Relaxed surfaces of TlAs4O6Br (P6/mmm)

Miller indices refer to the conventional cell with roughly a = 5.4 Å, c = 9.6 Å. A slab's termination, or an adsorbate's site, needn't be the most stable one. Unless it was free, the lattice is the bulk crystal's, which may come from another functional.

A (0001) slab (16 As, 4 Br, 24 O and 4 Tl atoms), relaxed in r2SCAN+rVV10:
48
Lattice="5.3084 0 0 0 9.1944 0 0 0 32.4512" pbc="T T F"
Br 0 0 7.973
As 2.654 1.515 9.138
As 2.654 7.68 9.138
As 0 3.044 9.163
As 0 6.15 9.163
O 2.654 0 10.123
O 1.35 2.337 10.116
O 3.959 2.337 10.116
O 0 4.597 10.103
O 1.35 6.857 10.116
O 3.959 6.857 10.116
Tl 0 0 11.697
Tl 2.654 4.597 11.842
O 2.654 0 13.411
O 1.327 2.3 13.42
O 3.981 2.3 13.42
O 0 4.597 13.429
O 1.327 6.894 13.42
O 3.981 6.894 13.42
As 2.654 1.528 14.381
As 0 3.06 14.389
As 0 6.134 14.389
As 2.654 7.667 14.381
Br 0 0 16.239
Br 2.654 4.597 16.212
As 2.654 1.537 18.062
As 0 3.069 18.07
As 0 6.125 18.07
As 2.654 7.657 18.062
O 2.654 0 19.022
O 1.327 2.297 19.031
O 3.981 2.297 19.031
O 0 4.597 19.04
O 1.327 6.897 19.031
O 3.981 6.897 19.031
Tl 0 0 20.609
Tl 2.654 4.597 20.755
O 2.654 0 22.348
O 1.305 2.26 22.335
O 4.004 2.26 22.335
O 0 4.597 22.328
O 1.305 6.935 22.335
O 4.004 6.935 22.335
As 2.654 1.553 23.288
As 0 3.083 23.313
As 0 6.112 23.313
As 2.654 7.641 23.288
Br 2.654 4.597 24.478

A (0001) slab (24 As, 6 Br, 36 O and 6 Tl atoms), relaxed in r2SCAN+rVV10 with the first 26 atoms held:
72
Lattice="5.3084 0 0 0 9.1944 0 0 0 41.4768" pbc="T T F"
Br 0 0 16.226
Br 2.654 4.597 16.226
As 2.654 1.532 18.058
As 0 3.065 18.058
As 0 6.13 18.058
As 2.654 7.662 18.058
O 2.654 0 19.049
O 1.327 2.299 19.049
O 3.981 2.299 19.049
O 0 4.597 19.049
O 1.327 6.896 19.049
O 3.981 6.896 19.049
Tl 0 0 20.738
Tl 2.654 4.597 20.738
O 2.654 0 22.428
O 1.327 2.299 22.428
O 3.981 2.299 22.428
O 0 4.597 22.428
O 1.327 6.896 22.428
O 3.981 6.896 22.428
As 2.654 1.532 23.418
As 0 3.065 23.418
As 0 6.13 23.418
As 2.654 7.662 23.418
Br 0 0 25.251
Br 2.654 4.597 25.251
Br 0 0 7.973
As 2.654 1.515 9.138
As 2.654 7.68 9.138
As 0 3.044 9.163
As 0 6.15 9.163
O 2.654 0 10.123
O 1.35 2.337 10.116
O 3.959 2.337 10.116
O 0 4.597 10.103
O 1.35 6.857 10.116
O 3.959 6.857 10.116
Tl 0 0 11.697
Tl 2.654 4.597 11.842
O 2.654 0 13.411
O 1.327 2.3 13.42
O 3.981 2.3 13.42
O 0 4.597 13.429
O 1.327 6.894 13.42
O 3.981 6.894 13.42
As 2.654 1.528 14.381
As 0 3.06 14.389
As 0 6.134 14.389
As 2.654 7.667 14.381
As 2.654 1.537 27.088
As 0 3.069 27.096
As 0 6.125 27.096
As 2.654 7.657 27.088
O 2.654 0 28.048
O 1.327 2.297 28.057
O 3.981 2.297 28.057
O 0 4.597 28.065
O 1.327 6.897 28.057
O 3.981 6.897 28.057
Tl 0 0 29.634
Tl 2.654 4.597 29.78
O 2.654 0 31.373
O 1.305 2.26 31.361
O 4.004 2.26 31.361
O 0 4.597 31.353
O 1.305 6.935 31.361
O 4.004 6.935 31.361
As 2.654 1.553 32.314
As 0 3.083 32.339
As 0 6.112 32.339
As 2.654 7.641 32.314
Br 2.654 4.597 33.503
